Relaxed structures: Ia-3 Ho2O3(100) on P-421m AgYTe2(001)

1 cell of Ho2O3(100) on 2 of AgYTe2(001), with [001] along [110]; the film is strained by −4.0% and −4.0% in the plane and +4.3% along its normal. The learned potential PET-MAD placed the film on the substrate, for up to three pairs of terminations. DFT then relaxed up to 6 Å on each side of the interface, with the rest of the substrate held and the rest of the film rigid, and the same atoms of each slab alone.

The interface (20 Ag, 64 Ho, 96 O, 40 Te and 20 Y atoms), relaxed in r2SCAN+rVV10:
240
Lattice="7.1244 7.1244 0 -7.1244 7.1244 0 0 0 60.48" pbc="T T F"
Te -2.014 5.587 6.914
Te 5.11 5.587 6.914
Te -5.106 8.677 6.916
Te 2.019 8.677 6.916
Y -0.002 3.567 7.774
Y -0.002 10.691 7.774
Ag 0.001 0.004 8.276
Ag -3.565 3.57 8.268
Ag 3.559 3.57 8.268
Ag 0.001 7.128 8.276
Y -3.561 7.126 9.079
Y 3.564 7.126 9.079
Te -1.515 2.054 9.744
Te 1.514 5.077 9.745
Te -1.515 9.178 9.744
Te 1.514 12.202 9.745
Te -2.12 5.682 11.611
Te 5.004 5.682 11.611
Te -5.004 8.566 11.611
Te 2.12 8.566 11.611
Y 0 3.562 11.998
Y 0 10.687 11.998
Ag 0 0 12.935
Ag -3.562 3.562 12.935
Ag 3.562 3.562 12.935
Ag 0 7.124 12.935
Y -3.562 7.124 13.873
Y 3.562 7.124 13.873
Te -1.442 2.12 14.259
Te 1.442 5.004 14.259
Te -1.442 9.245 14.259
Te 1.442 12.129 14.259
Te -2.12 5.682 16.245
Te 5.004 5.682 16.245
Te -5.004 8.566 16.245
Te 2.12 8.566 16.245
Y 0 3.562 16.632
Y 0 10.687 16.632
Ag 0 0 17.569
Ag -3.562 3.562 17.569
Ag 3.562 3.562 17.569
Ag 0 7.124 17.569
Y -3.562 7.124 18.506
Y 3.562 7.124 18.506
Te -1.442 2.12 18.893
Te 1.442 5.004 18.893
Te -1.442 9.245 18.893
Te 1.442 12.129 18.893
Te -2.12 5.682 20.879
Te 5.004 5.682 20.879
Te -5.004 8.566 20.879
Te 2.12 8.566 20.879
Y 0 3.562 21.265
Y 0 10.687 21.265
Ag 0 0 22.203
Ag -3.562 3.562 22.203
Ag 3.562 3.562 22.203
Ag 0 7.124 22.203
Y -3.562 7.124 23.14
Y 3.562 7.124 23.14
Te -1.46 2.144 23.537
Te 1.419 5.023 23.538
Te -1.418 9.227 23.537
Te 1.461 12.106 23.538
Te 5.146 5.597 25.343
Te -5.09 8.708 25.343
Te -2.173 5.688 25.593
Te 2.126 8.514 25.593
Y -0.077 3.615 25.986
Y 0.052 10.61 25.987
Ag 3.575 3.614 26.798
Ag -7.072 7.136 26.797
Ag -0.148 7.26 26.918
Ag 3.698 10.538 26.918
Y 3.896 6.992 27.609
Y -3.696 7.459 27.61
Te 1.447 5.048 28.206
Te 1.485 12.133 28.207
Te -1.262 2.076 28.326
Te -1.486 9.425 28.327
O 4.345 6.116 29.391
O -4.573 7.91 29.391
Ho 1.829 2.478 30.539
Ho -1.087 12.52 30.54
Ho -4.499 6.249 30.921
Ho 2.684 6.191 30.921
O 2.773 4.051 31.662
O -2.479 6.202 31.722
O 2.638 8.212 31.721
O 0.486 13.463 31.663
O 0.226 2.596 31.948
O -0.969 10.916 31.948
O 4.584 6.198 32.121
O -4.492 8.15 32.121
O 0.905 6.123 32.23
O 2.556 11.595 32.231
Ho -2.643 4.558 33.122
Ho 0.993 8.05 33.12
Ho 0.718 0.845 33.223
Ho 1.037 4.24 33.23
Ho -2.593 7.741 33.209
Ho 4.176 8.096 33.209
Ho -2.721 11.407 33.222
Ho 0.673 11.729 33.231
O -0.761 4.553 34.388
O 5.966 7.835 34.391
O -2.855 9.531 34.391
O 0.987 9.93 34.388
O -0.746 7.748 34.526
O 4.182 9.944 34.527
O 2.702 4.738 34.63
O -3.053 6.143 34.58
O -5.952 6.268 34.631
O 2.576 7.638 34.579
O 1.048 2.425 34.748
O -1.142 11.739 34.747
Ho -0.959 2.642 35.586
Ho -0.924 9.731 35.585
Ho 2.825 2.863 35.945
Ho -1.133 6.019 35.921
Ho 2.453 9.558 35.921
Ho -0.703 13.515 35.946
Ho -4.503 6.213 36.278
Ho 2.645 6.187 36.275
O 4.66 6.008 37.149
O -0.855 1.194 37.25
O -0.992 4.091 37.25
O 0.616 6.401 37.151
O -4.681 8.227 37.152
O 0.524 9.695 37.249
O -2.371 9.839 37.249
O 2.835 11.308 37.151
O 2.462 4.316 37.547
O -2.594 6.385 37.547
O 2.815 8.094 37.546
O 0.748 13.151 37.548
Ho 0.858 0.862 38.666
Ho -2.704 4.425 38.666
Ho 4.419 4.425 38.667
Ho 0.624 4.663 38.666
Ho 4.653 7.748 38.665
Ho 0.856 7.986 38.667
Ho -2.939 8.226 38.667
Ho 1.092 11.31 38.667
O 0.966 2.822 39.785
O -1.101 7.877 39.787
O 4.311 9.589 39.785
O -0.746 11.656 39.787
O -4.416 4.756 40.083
O 4.087 6.135 40.085
O 1.19 6.276 40.085
O -4.555 7.653 40.083
O -1.12 4.664 40.182
O 6.398 7.746 40.181
O 1.098 9.572 40.184
O -2.947 9.964 40.182
Ho -0.923 2.643 41.063
Ho -0.925 9.767 41.066
Ho 2.41 2.419 41.403
Ho 5.974 5.98 41.404
Ho -0.696 6.428 41.404
Ho 2.867 9.992 41.403
Ho -4.487 6.205 41.742
Ho 2.639 6.206 41.745
O 2.835 4.184 42.626
O -2.464 6.008 42.624
O 2.443 8.227 42.627
O 0.616 13.526 42.626
O 0.524 2.571 42.724
O -2.371 2.715 42.724
O -0.855 8.319 42.725
O -0.992 11.216 42.725
O 0.748 6.027 43.023
O 4.53 6.385 43.022
O -4.31 8.094 43.021
O 2.462 11.44 43.022
Ho 0.856 0.862 44.142
Ho 1.092 4.185 44.142
Ho -2.705 4.425 44.142
Ho 4.42 4.425 44.142
Ho -2.472 7.748 44.14
Ho 0.858 7.987 44.141
Ho 4.186 8.226 44.142
Ho 0.624 11.787 44.141
O -0.746 4.532 45.262
O 6.023 7.877 45.262
O -2.814 9.589 45.26
O 0.966 9.947 45.261
O 2.708 4.756 45.558
O -3.037 6.135 45.56
O -5.934 6.276 45.56
O 2.569 7.653 45.558
O 1.098 2.447 45.659
O -0.727 7.746 45.657
O 4.178 9.964 45.657
O -1.12 11.789 45.657
Ho -0.925 2.642 46.541
Ho -0.923 9.767 46.538
Ho -1.094 5.979 46.892
Ho 6.39 6.404 46.91
Ho 2.412 9.596 46.893
Ho -4.284 9.957 46.908
Ho -4.49 6.217 47.238
Ho 2.649 6.201 47.236
O 0.654 6.428 48.141
O 2.859 11.345 48.14
O -0.861 1.201 48.245
O -0.96 4.098 48.224
O 0.53 9.731 48.225
O -2.364 9.831 48.242
O 4.65 6.003 48.288
O -4.687 8.218 48.29
O -2.561 6.427 48.449
O 2.467 4.29 48.471
O 2.862 8.13 48.451
O 0.723 13.159 48.472
Ho -2.664 4.554 49.647
Ho 4.663 7.834 49.621
Ho 0.991 8.028 49.648
Ho -2.851 8.228 49.618
Ho 0.726 0.822 49.733
Ho 0.693 4.589 49.701
Ho -2.749 11.414 49.732
Ho 1.019 11.384 49.703
O 0.86 2.7 50.739
O -0.976 7.817 50.728
O 4.251 9.712 50.73
O -0.872 11.551 50.739
O -4.402 5.064 50.994
O 1.5 6.29 50.994
O 6.192 7.7 51.12
O -2.99 9.753 51.118
O -1.045 4.743 51.241
O 1.175 9.649 51.244
Ho -1.027 2.582 52.032
Ho -0.985 9.662 52.031
Ho -0.218 6.498 52.319
Ho 2.935 10.474 52.318
O -2.493 3.062 53.481
O -0.512 8.194 53.479

The strained slab of Ia-3 Ho2O3(100) alone (64 Ho and 96 O atoms), relaxed in r2SCAN+rVV10:
160
Lattice="7.1244 7.1244 0 -7.1244 7.1244 0 0 0 38.4" pbc="T T F"
O 4.218 5.821 7.239
O -4.872 7.786 7.239
Ho 1.943 2.342 8.389
Ho -1.226 12.637 8.389
Ho 2.756 6.25 8.673
Ho -4.443 6.324 8.673
O 2.776 4.095 9.445
O 0.527 13.47 9.445
O -2.432 6.217 9.549
O 2.649 8.261 9.549
O 0.241 2.556 9.691
O -1.012 10.935 9.691
O 0.874 6.135 9.963
O 4.578 6.253 9.966
O -4.441 8.147 9.966
O 2.566 11.568 9.963
Ho -2.672 4.566 10.928
Ho 0.998 8.021 10.927
Ho 0.714 0.825 11.017
Ho 1.027 4.249 10.964
Ho -2.557 7.731 11.048
Ho 4.162 8.137 11.047
Ho -2.743 11.407 11.017
Ho 0.681 11.721 10.964
O -0.76 4.554 12.167
O 5.974 7.845 12.193
O -2.848 9.543 12.192
O 0.985 9.934 12.167
O 2.674 4.743 12.414
O -3.053 6.14 12.395
O -5.949 6.244 12.415
O 2.571 7.641 12.394
O -0.732 7.75 12.357
O 4.181 9.961 12.357
O 1.055 2.425 12.519
O -1.144 11.748 12.518
Ho -0.943 2.648 13.38
Ho -0.921 9.751 13.379
Ho 2.816 2.866 13.734
Ho -1.131 6.007 13.724
Ho 2.438 9.563 13.723
Ho -0.702 13.509 13.735
Ho -4.509 6.212 14.077
Ho 2.642 6.184 14.074
O 4.659 6.009 14.948
O 0.615 6.403 14.95
O 2.834 11.309 14.95
O -0.856 1.195 15.048
O -0.993 4.092 15.048
O -4.683 8.229 14.95
O 0.523 9.697 15.047
O -2.372 9.841 15.047
O 2.46 4.317 15.345
O -2.595 6.386 15.345
O 2.813 8.095 15.344
O 0.747 13.152 15.346
Ho 0.856 0.863 16.465
Ho -2.705 4.426 16.465
Ho 4.418 4.426 16.465
Ho 0.623 4.664 16.464
Ho 4.651 7.749 16.464
Ho 0.855 7.988 16.465
Ho -2.94 8.227 16.465
Ho 1.091 11.311 16.465
O 0.965 2.823 17.584
O -1.102 7.878 17.585
O 4.309 9.591 17.584
O -0.748 11.658 17.585
O -4.417 4.757 17.881
O 4.086 6.136 17.883
O 1.189 6.278 17.883
O -4.556 7.655 17.881
O -1.121 4.665 17.98
O 6.396 7.747 17.98
O 1.097 9.573 17.982
O -2.948 9.965 17.981
Ho -0.925 2.644 18.861
Ho -0.926 9.768 18.865
Ho 2.409 2.42 19.202
Ho 5.973 5.981 19.202
Ho -0.698 6.429 19.203
Ho 2.866 9.993 19.202
Ho -4.488 6.207 19.54
Ho 2.637 6.208 19.544
O 2.834 4.185 20.425
O -2.466 6.01 20.423
O 2.442 8.229 20.425
O 0.615 13.527 20.425
O 0.523 2.572 20.522
O -2.372 2.716 20.522
O -0.856 8.32 20.523
O -0.993 11.217 20.523
O 0.747 6.028 20.822
O 4.529 6.386 20.82
O -4.311 8.095 20.819
O 2.46 11.441 20.82
Ho 0.855 0.863 21.94
Ho 1.091 4.186 21.94
Ho -2.707 4.426 21.94
Ho 4.419 4.426 21.94
Ho -2.473 7.749 21.939
Ho 0.856 7.988 21.94
Ho 4.184 8.227 21.941
Ho 0.623 11.788 21.939
O -0.748 4.533 23.06
O 6.022 7.878 23.06
O -2.815 9.591 23.059
O 0.965 9.948 23.059
O 2.707 4.757 23.357
O -3.038 6.136 23.358
O -5.936 6.278 23.358
O 2.568 7.654 23.356
O 1.097 2.448 23.457
O -0.728 7.747 23.455
O 4.176 9.965 23.456
O -1.121 11.79 23.455
Ho -0.926 2.643 24.34
Ho -0.925 9.768 24.336
Ho -1.095 5.981 24.691
Ho 6.389 6.405 24.708
Ho 2.41 9.598 24.691
Ho -4.285 9.959 24.707
Ho -4.491 6.218 25.036
Ho 2.648 6.202 25.035
O 0.653 6.429 25.939
O 2.857 11.347 25.939
O -0.862 1.202 26.043
O -0.962 4.099 26.023
O 0.529 9.732 26.024
O -2.365 9.832 26.041
O 4.649 6.005 26.087
O -4.688 8.22 26.088
O -2.562 6.428 26.248
O 2.861 8.132 26.249
O 2.465 4.291 26.269
O 0.722 13.16 26.27
Ho -2.665 4.555 27.445
Ho 4.662 7.835 27.419
Ho 0.989 8.03 27.447
Ho -2.852 8.229 27.416
Ho 0.725 0.823 27.531
Ho 0.692 4.59 27.5
Ho -2.75 11.416 27.53
Ho 1.017 11.386 27.501
O 0.859 2.701 28.537
O -0.977 7.818 28.527
O 4.25 9.713 28.528
O -0.873 11.553 28.537
O -4.403 5.066 28.792
O 1.499 6.291 28.793
O 6.191 7.701 28.918
O -2.992 9.755 28.916
O -1.046 4.744 29.039
O 1.174 9.65 29.042
Ho -1.029 2.583 29.83
Ho -0.986 9.663 29.83
Ho -0.219 6.499 30.117
Ho 2.933 10.475 30.116
O -2.495 3.064 31.279
O -0.513 8.195 31.277

The interface (20 Ag, 64 Ho, 96 O, 40 Te and 20 Y atoms), relaxed in r2SCAN+rVV10:
240
Lattice="7.1244 7.1244 0 -7.1244 7.1244 0 0 0 60.48" pbc="T T F"
Te -2.014 5.587 6.968
Te 5.11 5.587 6.968
Te -5.106 8.677 6.969
Te 2.019 8.677 6.969
Y -0.002 3.567 7.827
Y -0.002 10.691 7.827
Ag 0.001 0.004 8.329
Ag -3.565 3.57 8.322
Ag 3.559 3.57 8.322
Ag 0.001 7.128 8.329
Y -3.561 7.126 9.133
Y 3.564 7.126 9.133
Te -1.515 2.054 9.797
Te 1.514 5.077 9.799
Te -1.515 9.178 9.797
Te 1.514 12.202 9.799
Te -2.12 5.682 11.665
Te 5.004 5.682 11.665
Te -5.004 8.566 11.665
Te 2.12 8.566 11.665
Y 0 3.562 12.051
Y 0 10.687 12.051
Ag 0 0 12.988
Ag -3.562 3.562 12.988
Ag 3.562 3.562 12.988
Ag 0 7.124 12.988
Y -3.562 7.124 13.926
Y 3.562 7.124 13.926
Te -1.442 2.12 14.312
Te 1.442 5.004 14.312
Te -1.442 9.245 14.312
Te 1.442 12.129 14.312
Te -2.12 5.682 16.298
Te 5.004 5.682 16.298
Te -5.004 8.566 16.298
Te 2.12 8.566 16.298
Y 0 3.562 16.685
Y 0 10.687 16.685
Ag 0 0 17.622
Ag -3.562 3.562 17.622
Ag 3.562 3.562 17.622
Ag 0 7.124 17.622
Y -3.562 7.124 18.56
Y 3.562 7.124 18.56
Te -1.442 2.12 18.946
Te 1.442 5.004 18.946
Te -1.442 9.245 18.946
Te 1.442 12.129 18.946
Te -2.12 5.682 20.932
Te 5.004 5.682 20.932
Te -5.004 8.566 20.932
Te 2.12 8.566 20.932
Y 0 3.562 21.319
Y 0 10.687 21.319
Ag 0 0 22.256
Ag -3.562 3.562 22.256
Ag 3.562 3.562 22.256
Ag 0 7.124 22.256
Y -3.562 7.124 23.193
Y 3.562 7.124 23.193
Te -1.398 2.13 23.621
Te 1.456 4.992 23.59
Te -1.437 9.237 23.571
Te 1.458 12.148 23.581
Te 5.066 5.636 25.532
Te -1.945 5.696 25.53
Te 2.119 8.627 25.5
Te -4.882 8.607 25.602
Y 0.017 10.671 25.927
Y 0.122 3.568 26.024
Ag -3.459 3.512 26.633
Ag 0.038 14.153 26.758
Ag -3.321 10.67 26.868
Ag 0.176 7.281 27.005
Y -3.281 7.197 27.593
Te -1.427 1.941 28.079
Te 1.679 5.09 28.214
Te 1.714 12.315 28.174
Te -1.363 9.26 28.468
O 1.991 8.276 29.485
Y 3.806 7.375 29.964
Ho 0.018 3.415 30.359
Ho 1.227 10.1 30.354
Ho 0.537 6.886 30.639
Ho -6.582 6.731 30.688
O 0.692 1.729 31.34
O -1.48 6.701 31.421
O 0.338 11.824 31.438
O 5.618 6.903 31.508
O -1.59 3.273 31.618
O 2.647 6.849 31.623
O 0.67 4.94 31.759
O 0.365 8.705 31.842
O 2.701 10.228 31.786
O -4.92 6.746 31.991
O -3.102 10.383 32.319
Ho -1.135 1.615 32.939
Ho -1.368 5.064 32.899
Ho -1.613 8.391 32.85
Ho -4.872 8.746 32.938
Ho -1.331 11.835 32.883
Ho 2.552 5.084 32.972
Ho 2.06 11.944 33.018
Ho 2.236 8.531 33.122
O -3.237 5.128 34.118
O 4.226 8.405 34.114
O 2.054 3.452 34.233
O -1.08 10.049 34.153
O 0.557 1.113 34.304
O -0.974 6.811 34.326
O 0.32 12.419 34.33
O -1.071 3.403 34.411
O 4.314 5.224 34.417
O 1.951 6.712 34.399
O -3.318 8.312 34.405
O 2.061 10.159 34.557
Ho -3.076 10.318 35.321
Ho -3.044 3.218 35.366
Ho 0.637 2.986 35.722
Ho -2.849 6.585 35.685
Ho 3.825 6.951 35.707
Ho 0.276 10.555 35.73
Ho -6.648 6.766 35.994
Ho 0.471 6.764 36.022
O 0.283 4.745 36.914
O 5.583 6.57 36.913
O -4.622 6.963 36.915
O 0.675 8.789 36.915
O 2.594 3.133 37.012
O -3.014 4.653 37.013
O 3.973 8.88 37.013
O -1.635 10.401 37.012
O 0.304 1.531 37.309
O 2.37 6.588 37.311
O -1.412 6.946 37.31
O 0.657 12.002 37.31
Ho 2.027 4.747 38.43
Ho -1.302 4.987 38.43
Ho -4.63 5.224 38.429
Ho 5.59 8.309 38.429
Ho -4.862 8.548 38.43
Ho 2.261 8.548 38.43
Ho -1.067 8.787 38.43
Ho -1.301 12.111 38.43
O -1.192 3.026 39.549
O -2.905 8.439 39.55
O 2.152 10.508 39.549
O 3.865 5.093 39.55
O 0.41 5.317 39.846
O 6.156 6.697 39.848
O -5.196 6.838 39.848
O 0.549 8.215 39.846
O 2.02 3.009 39.947
O -2.886 5.226 39.945
O 3.845 8.307 39.945
O -1.059 10.526 39.946
Ho -3.083 3.204 40.826
Ho -3.081 10.328 40.83
Ho 0.252 3.429 41.167
Ho 4.269 6.542 41.167
Ho -3.31 6.989 41.168
Ho 0.708 10.104 41.167
Ho -6.645 6.768 41.509
Ho 0.481 6.767 41.505
O 0.675 1.664 42.39
O -1.542 6.57 42.388
O 2.503 6.963 42.39
O 0.283 11.87 42.39
O -1.635 3.276 42.487
O 4.11 4.653 42.488
O -3.151 8.88 42.488
O 2.594 10.257 42.487
O 0.657 4.877 42.785
O -4.754 6.588 42.786
O 5.713 6.946 42.785
O 0.304 8.656 42.784
Ho -1.067 1.663 43.905
Ho -1.301 4.986 43.905
Ho 2.495 5.224 43.904
Ho -1.534 8.309 43.904
Ho -4.863 8.548 43.904
Ho 2.263 8.548 43.905
Ho 2.027 11.871 43.905
Ho -1.302 12.111 43.905
O 2.152 3.384 45.024
O -3.26 5.093 45.025
O 4.22 8.439 45.025
O -1.192 10.151 45.024
O 0.549 1.09 45.321
O -0.969 6.697 45.323
O 1.928 6.838 45.323
O 0.41 12.442 45.321
O -1.059 3.401 45.421
O 4.238 5.226 45.42
O -3.279 8.307 45.42
O 2.02 10.133 45.422
Ho -3.081 3.204 46.305
Ho -3.083 10.329 46.301
Ho -2.905 6.551 46.642
Ho 3.853 6.977 46.644
Ho 0.704 3.048 46.662
Ho 0.259 10.494 46.674
Ho -6.661 6.76 46.964
Ho 0.479 6.767 47.042
O 5.596 6.561 47.902
O -4.674 6.943 47.865
O 2.571 3.258 47.98
O -2.975 4.701 48.044
O 0.196 4.756 47.993
O 0.774 8.783 47.987
O 3.927 8.839 48.04
O -1.616 10.293 47.994
O 0.286 1.566 48.203
O 2.485 6.454 48.202
O -1.497 7.079 48.158
O 0.626 11.964 48.261
Ho 5.659 8.392 49.345
Ho -4.711 5.183 49.394
Ho -4.919 8.586 49.369
Ho -1.289 12.025 49.39
Ho 1.915 4.811 49.517
Ho -1.332 5.268 49.495
Ho 2.263 8.278 49.503
Ho -0.979 8.703 49.518
O 0.47 6.791 50.126
O -1.384 3.188 50.394
O 2.357 10.342 50.404
O -2.94 8.332 50.509
O 6.181 6.722 50.724
O -5.29 6.837 50.719
O 2.017 3.069 50.813
O 3.81 5.176 50.806
O -1.124 10.449 50.896
O -2.863 5.34 51.21
O 3.81 8.191 51.302
Ho -3.072 3.235 51.612
Ho -3.14 10.149 51.746
Ho 4.728 6.517 52.051
Ho -3.754 7.092 52.113
O -3.392 8.773 53.31

The strained slab of Ia-3 Ho2O3(100) alone (64 Ho and 96 O atoms), relaxed in r2SCAN+rVV10:
160
Lattice="7.1244 7.1244 0 -7.1244 7.1244 0 0 0 38.4" pbc="T T F"
O 0.937 8.323 7.158
Ho -0.014 3.467 8.421
Ho 1.276 10.001 8.363
Ho 0.689 6.961 8.71
Ho -6.505 6.747 8.874
O 0.816 1.794 9.22
O 0.422 11.771 9.239
O -1.321 6.673 9.545
O 2.652 6.907 9.611
O -1.49 3.296 9.705
O 0.868 4.802 9.662
O 2.834 10.252 9.707
O 0.495 8.765 9.938
O -4.837 6.77 10.072
O 6.098 6.798 10.098
O -2.919 10.32 10.327
Ho 2.772 5.17 10.917
Ho -1.474 8.407 10.924
Ho -4.707 8.838 10.943
Ho -1.108 11.833 10.942
Ho -1.15 5.097 11.036
Ho 2.271 11.906 11.023
Ho -0.966 1.626 11.07
Ho 2.486 8.514 11.053
O -3.063 5.142 12.131
O 2.197 3.531 12.214
O 4.399 8.428 12.189
O -0.941 10.035 12.251
O 0.752 1.161 12.357
O 4.484 5.232 12.418
O 2.117 6.727 12.414
O -0.831 6.825 12.405
O -3.211 8.328 12.433
O 0.545 12.396 12.35
O -0.913 3.429 12.511
O 2.235 10.166 12.544
Ho -2.903 3.226 13.421
Ho -2.921 10.348 13.35
Ho -2.7 6.604 13.732
Ho 3.982 6.951 13.739
Ho 0.831 3.01 13.764
Ho 0.463 10.558 13.762
Ho -6.481 6.778 14.02
Ho 0.644 6.785 14.059
O 0.445 4.762 14.953
O 5.744 6.586 14.951
O -4.46 6.979 14.953
O 0.837 8.805 14.953
O 2.756 3.149 15.05
O -2.853 4.669 15.052
O 4.135 8.896 15.051
O -1.474 10.417 15.05
O 0.465 1.548 15.347
O 2.532 6.605 15.35
O -1.25 6.963 15.349
O 0.818 12.018 15.348
Ho 2.188 4.763 16.468
Ho -1.14 5.003 16.468
Ho -4.468 5.241 16.468
Ho 5.752 8.326 16.467
Ho -4.7 8.564 16.468
Ho 2.422 8.565 16.468
Ho -0.906 8.804 16.469
Ho -1.139 12.127 16.468
O -1.031 3.043 17.587
O 4.026 5.11 17.588
O -2.743 8.455 17.588
O 2.314 10.524 17.587
O 0.572 5.334 17.885
O 6.317 6.713 17.887
O -5.035 6.854 17.887
O 0.711 8.231 17.884
O 2.182 3.025 17.985
O -2.725 5.242 17.983
O 4.007 8.323 17.983
O -0.898 10.542 17.984
Ho -2.921 3.221 18.864
Ho -2.92 10.345 18.868
Ho 0.413 3.445 19.205
Ho 4.43 6.558 19.206
Ho -3.148 7.006 19.206
Ho 0.87 10.121 19.205
Ho -6.483 6.784 19.547
Ho 0.642 6.783 19.543
O 0.837 1.681 20.428
O -1.38 6.586 20.426
O 2.664 6.979 20.428
O 0.445 11.886 20.428
O -1.474 3.293 20.525
O 4.271 4.669 20.527
O -2.99 8.896 20.526
O 2.756 10.274 20.526
O 0.818 4.894 20.823
O -4.593 6.605 20.825
O 5.874 6.963 20.824
O 0.465 8.672 20.822
Ho -0.906 1.68 21.944
Ho -1.139 5.003 21.943
Ho 2.656 5.241 21.943
Ho -1.373 8.326 21.942
Ho -4.702 8.565 21.943
Ho 2.424 8.564 21.943
Ho 2.188 11.888 21.943
Ho -1.14 12.127 21.943
O 2.314 3.4 23.062
O -3.098 5.11 23.063
O 4.381 8.455 23.063
O -1.031 10.167 23.062
O 0.711 1.107 23.36
O -0.807 6.713 23.361
O 2.09 6.854 23.362
O 0.572 12.458 23.36
O -0.898 3.418 23.459
O 4.4 5.242 23.458
O -3.118 8.323 23.458
O 2.182 10.149 23.46
Ho -2.92 3.22 24.343
Ho -2.921 10.345 24.339
Ho 0.866 3.065 24.7
Ho -2.743 6.567 24.68
Ho 4.014 6.994 24.682
Ho 0.42 10.51 24.712
Ho -6.5 6.776 25.003
Ho 0.64 6.784 25.08
O 5.758 6.578 25.94
O -4.513 6.96 25.903
O 2.732 3.274 26.019
O 0.357 4.773 26.031
O 0.935 8.8 26.025
O -1.455 10.309 26.033
O -2.814 4.718 26.082
O 4.088 8.856 26.079
O 0.448 1.582 26.241
O 2.646 6.471 26.24
O -1.336 7.095 26.196
O 0.788 11.98 26.299
Ho -4.549 5.199 27.433
Ho 5.82 8.409 27.383
Ho -4.757 8.603 27.407
Ho -1.127 12.042 27.428
Ho -1.17 5.285 27.533
Ho 2.425 8.295 27.541
Ho 2.076 4.828 27.555
Ho -0.817 8.719 27.556
O 0.632 6.807 28.164
O -1.223 3.204 28.433
O 2.519 10.358 28.442
O -2.778 8.348 28.547
O 3.971 5.192 28.845
O 6.343 6.738 28.762
O -5.128 6.854 28.757
O 2.178 3.086 28.851
O -0.962 10.466 28.934
O -2.702 5.357 29.248
O 3.971 8.207 29.34
Ho -2.911 3.252 29.65
Ho -2.978 10.165 29.785
Ho 4.89 6.534 30.089
Ho -3.593 7.109 30.151
O -3.231 8.79 31.348
